Relaxed structures from a DFT study of interstitial H near the interface of HfO2/SiO2 on Si(110)

They can include metastable forms and reference structures, such as a clean host or a free molecule. Learned potentials proposed many of the starting structures, and made any amorphous part.

A periodic cell (H5Hf34O130Si122, charge +1), relaxed in r2SCAN:
291
Lattice="10.8885 0 0 0 11.549 0 -0.6497 0.8591 35.8661" pbc="T T T"
Si 2.393 5.869 0.139
Si 6.7 7.955 0.223
Si 2.567 9.857 0.218
Si 6.749 3.955 0.34
Si 8.024 5.979 0.288
Si 1.153 7.928 0.291
Si 7.878 10.028 0.275
Si 2.564 2.142 0.42
Si 1.226 0.214 0.524
Si 6.473 0.382 0.473
Si 8.103 2.033 0.459
Si 1.085 3.956 0.493
Si 3.91 5.965 2.061
Si 5.303 7.898 2.156
Si 3.876 9.799 2.212
Si 9.313 9.86 2.223
Si 3.906 2.18 2.342
Si 5.342 4.059 2.262
Si 9.325 5.983 2.284
Si 10.716 7.917 2.268
Si 5.172 0.204 2.369
Si 10.776 0.158 2.43
Si 9.431 2.091 2.375
Si 10.692 4.048 2.416
Si 2.585 5.982 4.094
Si 6.605 7.899 4.139
Si 6.623 0.192 4.218
Si 2.537 2.149 4.247
Si 7.984 2.112 4.225
Si 6.647 4.069 4.216
Si 7.997 5.989 4.212
Si 1.176 7.894 4.196
Si 2.563 9.787 4.188
Si 7.987 9.809 4.176
Si 1.235 0.185 4.297
Si 1.197 4.088 4.284
Si 5.274 0.196 6.136
Si 10.712 0.188 6.15
Si 3.919 2.139 6.147
Si 5.28 4.056 6.129
Si 3.901 5.981 6.08
Si 9.348 5.991 6.138
Si 5.274 7.885 6.081
Si 10.73 7.893 6.138
Si 3.922 9.82 6.122
Si 9.343 9.814 6.122
Si 9.354 2.132 6.16
Si 10.717 4.062 6.203
Si 1.207 0.201 8.027
Si 7.986 5.977 8.047
Si 6.598 7.892 8.017
Si 6.62 0.207 8.065
Si 2.561 2.129 8.067
Si 7.996 2.126 8.096
Si 1.193 4.058 8.135
Si 6.625 4.055 8.061
Si 2.569 5.964 8.057
Si 1.213 7.91 8.054
Si 2.575 9.822 8.065
Si 7.968 9.804 8.05
Si 9.401 6.006 9.92
Si 5.239 7.884 9.944
Si 10.682 11.719 9.868
Si 3.879 2.142 10.023
Si 9.384 2.131 10.022
Si 5.298 4.028 10.008
Si 3.898 5.939 10.027
Si -0.141 7.917 9.972
Si 3.896 9.833 10.037
Si 9.329 9.818 9.976
Si 5.262 11.751 9.984
Si -0.166 4.065 10.079
Si 2.347 2.159 11.838
Si 6.838 4.037 11.811
Si 8.086 6.002 11.82
Si 6.686 7.889 11.774
Si 1.097 11.731 11.757
Si 1.226 7.877 11.89
Si 6.653 11.78 11.875
Si 8.101 2.059 11.998
Si 2.533 5.932 11.991
Si 2.521 9.839 11.985
Si 8.032 9.822 11.956
Si 1.009 4.075 12.146
Si 5.354 4.087 13.536
Si 5.142 0.444 13.633
Si 3.793 2.348 13.6
Si 5.385 7.995 13.686
Si -0.133 11.72 13.719
Si 4.036 6.017 13.816
Si 9.267 6.002 13.83
Si -0.072 7.775 13.815
Si 4.087 9.93 13.783
Si 9.488 9.692 13.87
Si 9.201 1.901 14.139
Si 10.435 3.99 14.181
O 1.239 11.887 14.663
H 5.81 0.791 14.892
H 8.268 6.205 14.915
O 6.384 8.33 14.929
O 3.255 2.786 15.118
O 5.6 3.96 15.195
O 0.851 7.791 15.197
O 3.475 5.468 15.285
O 8.762 9.318 15.299
O 8.216 1.477 15.399
O 3.882 9.67 15.396
O 0.254 4.238 15.661
Si 4.075 4.027 15.866
Si 7.271 9.225 15.951
O 6.836 10.79 16.054
Si 1.256 11.543 16.242
O 0.442 10.148 16.338
Si 7.599 0.569 16.64
Si 0.921 8.621 16.587
Si 3.45 9.909 16.927
O 2.712 11.355 16.9
O 0.495 1.146 17.006
Si -0.141 4.505 17.211
O 2.414 8.683 17.205
O 9.39 5.386 17.336
O 4.021 3.91 17.438
O 7.162 8.488 17.351
O 6.509 1.396 17.523
O 8.78 11.623 17.622
O -0.073 8.037 17.679
O 10.401 3.158 18.021
O 1.051 5.265 17.991
O 4.533 9.936 18.117
Si 0.464 1.924 18.409
O 7.037 5.891 18.608
Si 8.623 5.754 18.699
O 1.923 2.308 19.003
Si 6.495 1.796 19.115
O 8.974 7.327 19.155
Hf 6.839 7.927 19.21
Si 10.466 8.005 19.245
O 7.289 3.165 19.319
Hf 3.641 3.714 19.382
Hf 9.097 11.127 19.51
O -0.127 1.003 19.634
Si 1.244 5.548 19.606
O 4.987 2.048 19.746
O 4.767 7.908 19.665
Si 4.226 9.485 19.679
O 2.829 5.576 19.832
O 7.703 9.622 19.87
O 7.244 0.607 19.969
O 0.588 6.993 19.982
O 10.369 9.448 19.965
O 8.984 4.977 20.072
O 2.726 9.805 20.124
O 0.563 4.366 20.464
O 5.019 4.78 20.499
Hf 6.992 4.537 20.73
O 5.231 10.122 20.766
O 6.713 6.713 20.996
Hf 1.598 1.452 21.082
O 2.984 2.953 21.143
Hf 4.491 6.642 21.439
O 9.022 11.292 21.536
Hf 6.907 10.766 21.642
O 3.168 12.024 21.78
Hf 10.09 4.66 21.927
Hf 4.583 2.095 21.998
O 3.083 7.964 22.017
O 0.711 11.192 21.994
O 6.387 3.049 22.051
O 9.549 7.434 22.083
Hf 9.991 9.427 22.243
Hf 2.483 9.992 22.15
O 8.072 5.021 22.525
O 7.787 9.189 22.57
O 5.651 12.011 22.645
O 9.445 2.875 22.686
O 1.01 2.155 22.829
O 3.401 5.563 22.785
Hf 7.738 7.115 22.822
O 0.525 5.537 22.986
O 0.943 8.776 22.955
O 5.607 7.38 23.09
Hf 10.125 0.875 23.252
Hf 1.78 6.97 23.462
O 3.765 2.881 23.722
O 3.788 10.028 23.745
Hf 7.572 2.919 23.762
O 8.226 0.984 23.894
O 9.759 10.478 23.895
O 6.001 4.664 24.436
Hf 4.033 4.828 24.526
Hf 4.885 8.506 24.621
O 6.305 10.121 24.612
Hf 4.977 11.676 24.612
Hf 1.902 2.29 24.742
O 6.058 1.871 24.82
O 8.348 6.752 24.757
O 3.334 7.098 24.829
O 0.185 1.14 25.021
O 2.074 4.274 25.233
O 3.134 0.78 25.261
O 0.666 6.812 25.359
Hf 8.273 10.533 25.466
O 7.982 3.518 25.65
Hf 7.163 5.442 26.026
O 5.871 7.06 25.968
O 9.756 9.264 26.047
Hf 9.797 7.372 26.137
O 4.476 9.212 26.537
O 8.871 12.046 26.512
O 3.896 5.373 26.619
O 5.269 11.799 26.659
Hf 6.481 2.32 26.768
Hf 1.744 5.65 26.773
O 1.596 2.075 26.89
O 7.354 9.804 27.094
Hf -0.103 12.077 27.073
O 4.434 2.56 27.199
O 8.585 6.157 27.332
O 1.751 10.857 27.349
Hf 3.255 0.822 27.418
O 6.264 4.255 27.415
Hf 4.421 7.329 27.393
O 0.133 4.694 27.574
O 2.408 7.512 27.564
O -0.156 7.469 28.014
Hf 5.725 10.218 27.994
Hf 1.157 9.057 28.237
Hf 4.405 4.194 28.41
O 6.863 1.564 28.53
O -0.406 1.762 28.519
O 2.461 4.586 28.469
O -0.43 10.471 28.527
Hf 1.045 3.075 28.71
O 5.151 8.487 28.889
Hf 9.782 5.741 28.988
O 4.938 6.061 28.985
O 4.244 11.477 29.025
O 2.658 1.909 29.282
O 8.227 4.773 29.783
H 6.426 10.273 29.807
O 8.33 11.492 29.838
Si 9.706 10.715 29.946
Si 7.382 1.219 30.014
O 1.82 9.008 30.036
O 0.183 4.382 30.136
O 4.744 3.339 30.305
O 9.358 9.284 30.524
Hf 4.161 1.181 30.579
Hf 5.365 7.287 30.569
O 8.332 2.349 30.652
O 9.785 6.809 30.671
O 7.251 7.624 30.89
O -0.153 11.498 30.928
O 6.083 0.993 30.952
Si 8.164 3.879 31.115
Si 8.796 7.955 31.202
O 4.041 8.458 31.43
Si 2.448 8.566 31.472
O 0.47 2.398 31.697
Si 0.059 3.972 31.712
Si 5.201 4.129 31.694
O 4.806 5.667 31.673
O 1.823 7.126 31.895
O 6.792 4.023 31.958
Si -0.088 0.951 32.171
O 9.407 4.181 32.153
O 3.368 11.843 32.157
O 1.99 9.603 32.627
O 1.133 4.732 32.656
O 4.415 3.175 32.79
O 8.853 8.263 32.804
O 9.353 1.086 32.896
Si 1.326 6.268 33.144
Si 2.353 11.085 33.148
O 0.972 11.925 33.247
O -0.129 6.698 33.682
Si 9.564 7.675 34.09
Si 8.937 1.135 34.44
Si 4.335 3.093 34.4
O 2.31 6.456 34.457
O 2.834 10.91 34.718
O 8.117 11.327 34.819
O 8.115 2.485 34.854
O 2.791 3.092 34.894
H 5.135 8.756 34.912
O 5.006 1.719 34.972
O 5.087 4.431 34.96
O 8.489 6.822 34.957
O 10.204 8.865 35.005
H -0.521 4.622 35.234
O -0.598 1.216 35.287

A periodic cell (H5Hf34O130Si122, net moment 1 μB), relaxed in r2SCAN:
291
Lattice="10.8885 0 0 0 11.549 0 -0.6497 0.8591 35.8661" pbc="T T T"
Si 2.404 5.862 0.161
Si 6.712 7.97 0.244
Si 2.555 9.866 0.239
Si 6.76 3.959 0.33
Si 8.024 5.995 0.264
Si 1.181 7.917 0.309
Si 7.903 10.033 0.316
Si 2.583 2.138 0.448
Si 1.233 0.225 0.544
Si 6.498 0.374 0.506
Si 8.103 2.046 0.494
Si 1.107 3.947 0.516
Si 3.928 5.965 2.071
Si 5.308 7.909 2.171
Si 3.89 9.802 2.217
Si 5.355 4.069 2.258
Si 9.337 5.979 2.262
Si 10.724 7.917 2.273
Si 9.329 9.854 2.25
Si 5.183 0.208 2.388
Si 10.77 0.169 2.438
Si 9.438 2.097 2.396
Si 3.93 2.181 2.358
Si 10.696 4.056 2.427
Si 2.591 5.987 4.104
Si 6.641 0.188 4.232
Si 7.989 2.12 4.242
Si 6.661 4.072 4.214
Si 8.01 5.996 4.2
Si 1.189 7.893 4.2
Si 6.619 7.894 4.151
Si 2.569 9.796 4.192
Si 7.996 9.81 4.197
Si 1.247 0.187 4.295
Si 2.545 2.159 4.254
Si 1.207 4.089 4.291
Si 5.281 0.201 6.142
Si 3.934 2.138 6.147
Si 5.288 4.065 6.125
Si 3.915 5.981 6.086
Si 9.36 5.99 6.133
Si 5.282 7.893 6.088
Si 10.742 7.896 6.144
Si 3.936 9.815 6.122
Si 9.359 9.813 6.135
Si 10.723 0.195 6.153
Si 9.368 2.132 6.167
Si 10.725 4.07 6.209
Si 1.226 0.196 8.026
Si 7.99 5.988 8.04
Si 6.61 7.893 8.024
Si 6.632 0.207 8.064
Si 2.575 2.134 8.068
Si 8.002 2.134 8.098
Si 1.21 4.053 8.133
Si 6.638 4.055 8.056
Si 2.581 5.967 8.062
Si 1.229 7.906 8.06
Si 2.586 9.826 8.064
Si 7.976 9.812 8.058
Si 9.413 6.001 9.908
Si 5.249 7.89 9.95
Si 10.697 11.733 9.866
Si 3.894 2.142 10.021
Si 9.404 2.127 10.01
Si 5.311 4.032 10.004
Si 3.917 5.935 10.03
Si -0.138 7.923 9.969
Si 3.912 9.831 10.033
Si 9.35 9.82 9.974
Si 5.272 11.758 9.984
Si -0.161 4.077 10.066
Si 2.365 2.175 11.848
Si 6.855 4.025 11.811
Si 8.091 6 11.805
Si 6.702 7.88 11.78
Si 1.12 11.738 11.751
Si 1.244 7.874 11.879
Si 8.034 9.826 11.944
Si 6.671 11.776 11.866
Si 8.114 2.062 11.984
Si 2.546 5.946 11.987
Si 2.522 9.851 11.974
Si 1.027 4.076 12.127
Si 5.369 4.101 13.535
Si 5.15 0.444 13.618
Si 3.825 2.345 13.6
Si 5.381 8.009 13.678
Si -0.126 11.716 13.706
Si 4.066 6.01 13.804
Si 9.283 6.003 13.813
Si -0.069 7.788 13.792
Si 9.494 9.692 13.845
Si 4.099 9.928 13.753
Si 9.228 1.902 14.12
Si 10.447 3.997 14.159
O 1.245 11.853 14.673
H 5.853 0.72 14.874
H 8.289 6.222 14.903
O 6.364 8.332 14.955
O 3.274 2.784 15.129
O 5.624 3.953 15.207
O 0.846 7.81 15.195
O 3.497 5.48 15.296
O 8.761 9.338 15.291
O 8.241 1.48 15.402
O 3.858 9.709 15.381
O 0.264 4.236 15.663
Si 4.096 4.033 15.848
Si 7.277 9.229 15.934
O 6.843 10.788 16.108
Si 1.252 11.541 16.248
O 0.426 10.157 16.4
Si 7.611 0.584 16.626
Si 0.923 8.626 16.58
Si 3.445 9.918 16.908
O 2.696 11.358 16.942
O 0.499 1.162 17.005
Si -0.123 4.51 17.2
O 2.418 8.686 17.205
O 4.038 3.923 17.438
O 9.412 5.399 17.352
O 7.19 8.488 17.351
O 6.526 1.415 17.524
O 8.786 11.652 17.639
O -0.053 8.019 17.687
O 10.414 3.177 18.041
O 1.07 5.259 18.005
O 4.534 9.931 18.107
Si 0.473 1.934 18.4
O 7.052 5.885 18.636
Si 8.643 5.761 18.706
O 1.933 2.317 19.008
Si 6.51 1.804 19.107
O 8.98 7.335 19.17
Hf 6.85 7.938 19.182
Si 10.479 8.008 19.243
O 7.307 3.168 19.337
Hf 3.647 3.719 19.353
Hf 9.118 11.138 19.498
O -0.112 1.016 19.64
Si 1.254 5.552 19.612
O 5 2.059 19.749
O 4.77 7.908 19.663
Si 4.223 9.484 19.658
O 2.84 5.588 19.851
O 7.71 9.627 19.879
O 7.255 0.616 19.971
O 0.587 6.991 20
O 10.378 9.451 19.971
O 9 4.989 20.087
O 2.725 9.802 20.122
O 0.583 4.37 20.481
O 5.023 4.779 20.501
Hf 6.999 4.552 20.724
O 5.222 10.125 20.755
O 6.702 6.72 21.009
Hf 1.608 1.47 21.071
O 2.994 2.962 21.143
Hf 4.486 6.639 21.413
O 9.032 11.3 21.537
Hf 6.909 10.766 21.607
O 3.175 12.032 21.78
Hf 10.097 4.663 21.924
Hf 4.591 2.104 21.979
O 3.085 7.967 22.016
O 0.72 11.204 21.994
O 6.392 3.058 22.055
O 9.545 7.45 22.088
Hf 2.487 10 22.136
Hf 9.991 9.438 22.235
O 8.076 5.026 22.531
O 7.788 9.211 22.591
O 5.657 12.01 22.631
O 9.446 2.875 22.68
O 1.014 2.168 22.827
O 3.399 5.576 22.794
Hf 7.733 7.129 22.809
O 0.944 8.787 22.948
O 0.518 5.553 22.994
O 5.602 7.405 23.096
Hf 10.135 0.881 23.234
Hf 1.782 6.984 23.453
O 3.758 2.889 23.723
Hf 7.58 2.919 23.745
O 3.787 10.029 23.751
O 8.235 0.985 23.9
O 9.78 10.491 23.898
O 5.984 4.686 24.437
Hf 4.016 4.828 24.527
Hf 4.877 8.5 24.614
O 6.29 10.13 24.636
Hf 4.972 11.683 24.584
Hf 1.904 2.297 24.739
O 8.338 6.747 24.75
O 6.051 1.881 24.792
O 3.33 7.128 24.834
O 0.189 1.147 25.012
O 3.129 0.776 25.258
O 2.07 4.28 25.255
O 0.678 6.819 25.359
Hf 8.273 10.555 25.428
O 7.963 3.53 25.643
Hf 7.155 5.458 26.007
O 5.866 7.087 25.985
O 9.712 9.24 26.022
Hf 9.795 7.357 26.121
O 8.878 12.048 26.497
O 3.886 5.403 26.634
O 4.496 9.234 26.59
O 5.267 11.813 26.647
Hf 6.451 2.36 26.734
Hf 1.74 5.671 26.79
O 1.593 2.063 26.89
O 7.361 9.856 27.098
Hf -0.1 12.077 27.056
O 4.402 2.579 27.161
O 8.58 6.154 27.327
Hf 3.255 0.815 27.41
O 6.228 4.292 27.394
Hf 4.446 7.325 27.436
O 1.749 10.851 27.365
O 0.133 4.677 27.567
O 2.436 7.538 27.59
Hf 5.705 10.202 27.936
O -0.131 7.436 27.987
Hf 1.136 9.05 28.247
Hf 4.391 4.177 28.415
O 6.814 1.707 28.531
O -0.42 1.755 28.505
O 2.454 4.571 28.471
O -0.475 10.455 28.482
Hf 1.033 3.061 28.711
O 5.315 8.473 28.916
Hf 9.773 5.71 28.98
O 4.889 6.051 29.02
O 4.284 11.459 29.019
O 2.653 1.873 29.266
O 8.136 11.413 29.64
O 8.238 4.7 29.757
Si 9.548 10.673 29.843
Si 7.34 1.228 29.967
O 0.184 4.373 30.13
O 1.755 8.986 30.057
O 4.713 3.31 30.309
O 9.141 9.23 30.346
H 6.261 10.171 30.257
Hf 4.128 1.166 30.592
O 8.348 2.271 30.646
O 9.758 6.802 30.637
Hf 5.344 7.217 30.625
O 6.062 0.937 30.914
O -0.395 11.467 30.884
O 7.213 7.533 31.032
Si 8.17 3.815 31.099
Si 8.768 7.931 31.202
O 4.003 8.425 31.375
Si 2.406 8.512 31.479
O 0.426 2.34 31.619
Si 0.056 3.926 31.703
Si 5.188 4.066 31.716
O 4.792 5.606 31.71
O 6.787 3.957 31.915
O 1.811 7.06 31.883
Si -0.19 0.913 32.125
O 9.401 4.138 32.131
O 3.322 11.784 32.119
O 1.985 9.537 32.646
O 1.126 4.676 32.652
O 4.421 3.096 32.796
O 8.975 8.352 32.752
O 9.299 1.109 32.908
Si 2.302 11.044 33.135
O 0.9 11.84 33.129
Si 1.305 6.218 33.156
O -0.166 6.65 33.636
Si 9.586 7.692 34.071
Si 4.35 3.056 34.427
Si 8.96 1.152 34.48
O 2.287 6.431 34.451
O 2.776 10.936 34.695
O 8.133 2.493 34.889
O 2.805 3.067 34.903
O 5.111 4.408 34.929
O 8.441 6.881 34.876
H 5.154 8.799 34.923
O 8.175 11.329 34.871
O 5.031 1.688 34.984
O -0.63 8.848 34.987
O -0.522 1.261 35.228
H -0.49 4.634 35.244

A periodic cell (H5Hf34O130Si122, charge +1), relaxed in r2SCAN:
291
Lattice="10.8885 0 0 0 11.549 0 -0.6497 0.8591 35.8661" pbc="T T T"
Si 2.39 5.845 0.162
Si 6.741 3.931 0.322
Si 8.002 5.971 0.274
Si 1.164 7.897 0.317
Si 6.704 7.955 0.251
Si 2.528 9.851 0.258
Si 7.907 10.012 0.326
Si 1.21 0.217 0.538
Si 6.496 0.344 0.521
Si 8.091 2.027 0.499
Si 2.572 2.119 0.456
Si 1.098 3.93 0.522
Si 3.918 5.953 2.071
Si 5.298 7.897 2.176
Si 3.878 9.79 2.224
Si 5.342 4.054 2.253
Si 9.323 5.962 2.268
Si 10.711 7.899 2.281
Si 9.321 9.837 2.261
Si 5.176 0.193 2.398
Si 10.752 0.159 2.434
Si 9.424 2.088 2.402
Si 3.922 2.165 2.362
Si 10.687 4.042 2.433
Si 2.585 5.978 4.108
Si 6.634 0.178 4.242
Si 6.651 4.063 4.213
Si 8 5.987 4.208
Si 1.182 7.882 4.206
Si 6.61 7.885 4.158
Si 2.559 9.787 4.199
Si 7.987 9.8 4.206
Si 1.238 0.179 4.291
Si 2.537 2.15 4.26
Si 7.979 2.112 4.251
Si 1.2 4.08 4.296
Si 5.282 4.06 6.128
Si 3.91 5.976 6.091
Si 9.355 5.986 6.14
Si 5.276 7.889 6.098
Si 3.93 9.811 6.129
Si 9.356 9.808 6.141
Si 5.275 0.197 6.151
Si 10.719 0.191 6.155
Si 3.929 2.134 6.153
Si 9.364 2.128 6.173
Si 10.72 4.066 6.216
Si 10.737 7.891 6.151
Si 1.225 0.197 8.029
Si 7.988 5.988 8.049
Si 6.608 7.893 8.033
Si 6.631 0.208 8.071
Si 2.573 2.134 8.076
Si 8 2.134 8.106
Si 1.209 4.054 8.14
Si 6.637 4.056 8.059
Si 2.579 5.968 8.068
Si 1.228 7.906 8.066
Si 2.584 9.826 8.072
Si 7.974 9.812 8.066
Si 9.413 6.007 9.918
Si 10.698 11.738 9.873
Si 3.896 2.147 10.028
Si 9.406 2.133 10.018
Si 5.313 4.037 10.009
Si 3.919 5.941 10.036
Si -0.136 7.928 9.978
Si 5.251 7.895 9.963
Si 3.915 9.836 10.041
Si 9.352 9.825 9.981
Si 5.273 11.763 9.991
Si -0.161 4.083 10.075
Si 6.859 4.035 11.817
Si 8.095 6.011 11.819
Si 6.705 7.891 11.798
Si 1.127 11.746 11.757
Si 2.37 2.184 11.858
Si 1.248 7.885 11.888
Si 6.677 11.786 11.87
Si 8.12 2.073 11.993
Si 2.549 5.957 11.994
Si 8.038 9.836 11.951
Si 2.529 9.86 11.984
Si 1.033 4.086 12.135
Si 5.373 4.114 13.539
Si 5.16 0.461 13.624
Si 3.83 2.358 13.611
Si 5.386 8.023 13.7
Si -0.117 11.729 13.714
Si 4.07 6.025 13.811
Si 9.292 6.018 13.827
Si -0.061 7.805 13.804
Si 4.107 9.946 13.765
Si 9.499 9.708 13.851
Si 9.241 1.919 14.127
Si 10.459 4.015 14.17
O 1.253 11.865 14.687
H 5.871 0.739 14.876
H 8.3 6.235 14.919
O 6.358 8.343 14.993
O 3.284 2.795 15.148
O 5.634 3.97 15.214
O 0.86 7.838 15.208
O 3.501 5.495 15.305
O 8.762 9.366 15.302
O 8.259 1.497 15.42
O 3.867 9.748 15.4
O 0.277 4.258 15.681
Si 4.106 4.051 15.847
Si 7.281 9.255 15.945
O 6.842 10.811 16.131
Si 1.26 11.563 16.261
O 0.433 10.182 16.431
Si 7.62 0.606 16.633
Si 0.942 8.652 16.591
Si 3.457 9.952 16.925
O 0.501 1.188 17.014
O 2.699 11.389 16.97
Si -0.103 4.537 17.213
O 2.434 8.716 17.227
O 4.055 3.953 17.445
O 9.435 5.432 17.379
O 7.211 8.534 17.382
O 6.548 1.445 17.546
O -0.031 8.037 17.702
O 8.787 11.662 17.66
O 1.093 5.279 18.031
O 10.428 3.21 18.066
O 4.55 9.97 18.128
Si 0.483 1.961 18.405
Si 8.668 5.791 18.73
O 7.073 5.91 18.679
O 1.946 2.343 19.018
Si 6.534 1.831 19.124
O 8.999 7.367 19.192
Hf 6.875 7.969 19.197
Hf 3.656 3.762 19.346
Si 10.502 8.036 19.253
O 7.334 3.19 19.375
Hf 9.139 11.163 19.506
Si 1.273 5.588 19.633
O -0.1 1.044 19.652
O 4.794 7.945 19.687
Si 4.25 9.525 19.677
O 5.02 2.098 19.762
O 2.862 5.63 19.876
O 7.272 0.637 19.997
O 0.603 7.023 20.025
O 10.399 9.477 19.991
O 7.732 9.641 19.952
O 9.022 5.025 20.117
O 2.749 9.837 20.141
O 0.604 4.411 20.515
O 5.037 4.804 20.525
Hf 7.019 4.589 20.741
O 5.241 10.157 20.792
Hf 1.633 1.5 21.063
O 3 3.004 21.145
O 6.708 6.758 21.05
Hf 4.505 6.673 21.418
Hf 6.938 10.798 21.637
O 9.061 11.322 21.553
O 3.198 0.525 21.809
Hf 10.117 4.718 21.948
Hf 4.608 2.161 21.95
O 3.11 8 22.044
O 0.747 11.24 21.988
O 6.408 3.104 22.089
O 9.547 7.475 22.111
Hf 2.497 10.036 22.139
Hf 10.014 9.461 22.243
O 8.085 5.062 22.553
O 5.671 12.074 22.625
O 9.459 2.929 22.719
O 7.842 9.27 22.708
O 1.023 2.206 22.817
O 3.426 5.62 22.83
Hf 7.742 7.15 22.845
O 0.545 5.604 23.023
O 0.961 8.813 22.956
O 5.625 7.449 23.142
Hf 10.152 0.926 23.203
Hf 1.812 7.027 23.482
O 3.779 2.92 23.734
O 8.222 0.987 23.848
Hf 7.598 2.943 23.766
O 3.776 10.055 23.779
O 9.87 10.554 23.908
O 6.002 4.698 24.484
Hf 4.037 4.85 24.537
Hf 4.921 11.736 24.52
Hf 4.897 8.551 24.642
O 6.262 10.205 24.613
Hf 1.893 2.345 24.729
O 6.062 1.907 24.849
O 8.346 6.689 24.781
O 3.355 7.184 24.893
O 0.157 1.234 25.008
O 3.089 0.812 25.242
O 2.113 4.318 25.294
Hf 8.282 10.555 25.299
O 0.707 6.841 25.393
O 7.973 3.513 25.686
O 9.678 9.2 25.947
O 5.894 7.104 26.04
Hf 7.161 5.445 26.054
Hf 9.797 7.334 26.131
O 8.833 12.033 26.434
O 5.179 11.824 26.586
O 3.933 5.461 26.682
O 4.592 9.276 26.656
Hf 6.47 2.305 26.763
Hf 1.764 5.71 26.817
O 1.597 2.085 26.876
O 7.382 9.835 27.009
Hf -0.153 12.102 27.015
O 4.431 2.56 27.284
Hf 3.194 0.797 27.404
O 8.572 6.157 27.37
Hf 4.456 7.402 27.44
O 1.688 10.856 27.35
O 6.287 4.223 27.475
O 0.153 4.711 27.565
O 2.455 7.586 27.628
Hf 5.857 10.451 27.891
O -0.137 7.438 28.011
Hf 1.081 9.065 28.27
O 6.734 1.162 28.415
O -0.475 1.808 28.43
Hf 4.423 4.227 28.418
O 10.336 10.477 28.44
O 2.476 4.572 28.488
Hf 1.027 3.059 28.681
Hf 9.768 5.665 28.996
O 4.999 6.173 29.025
O 4.187 11.408 29.023
O 5.225 8.758 29.105
O 2.562 1.818 29.275
H 4.508 9.18 29.619
O 8.241 4.597 29.712
Si 9.52 10.589 29.846
O 7.984 11.113 29.804
Si 7.245 1.006 29.958
O 0.182 4.307 30.132
O 1.746 8.989 30.072
O 4.671 3.287 30.291
O 9.396 9.086 30.328
O 8.257 2.134 30.461
Hf 4.016 1.126 30.592
O 9.74 6.661 30.706
Hf 5.388 7.107 30.752
O -0.475 11.495 30.824
O 5.954 0.87 30.9
O 7.251 7.573 30.943
Si 8.156 3.66 31.017
Si 8.822 7.873 31.21
O 3.974 8.345 31.315
Si 2.369 8.44 31.483
O 0.456 2.266 31.649
Si 0.045 3.842 31.701
Si 5.195 3.945 31.724
O 4.861 5.513 31.768
O 6.789 3.8 31.86
O 1.791 6.978 31.855
Si -0.232 0.86 32.121
O 9.366 3.957 32.069
O 3.233 11.711 32.097
O 1.07 4.627 32.663
O 2.007 9.428 32.69
O 4.402 3.004 32.792
O 8.936 8.325 32.755
O 9.254 1.095 32.887
Si 2.248 10.963 33.147
O 0.808 11.682 33.097
Si 1.262 6.173 33.157
O -0.206 6.631 33.607
Si 9.559 7.672 34.083
Si 4.338 3.001 34.439
O 2.252 6.406 34.435
Si 8.951 1.14 34.478
O 2.735 10.917 34.696
O 8.125 2.478 34.89
O 2.793 3.035 34.901
O 5.113 4.361 34.898
O 8.414 6.858 34.874
H 5.151 8.788 34.924
O 8.183 11.314 34.88
O 5.021 1.639 34.993
O 10.246 8.826 34.983
O -0.505 1.261 35.178
H -0.495 4.621 35.245
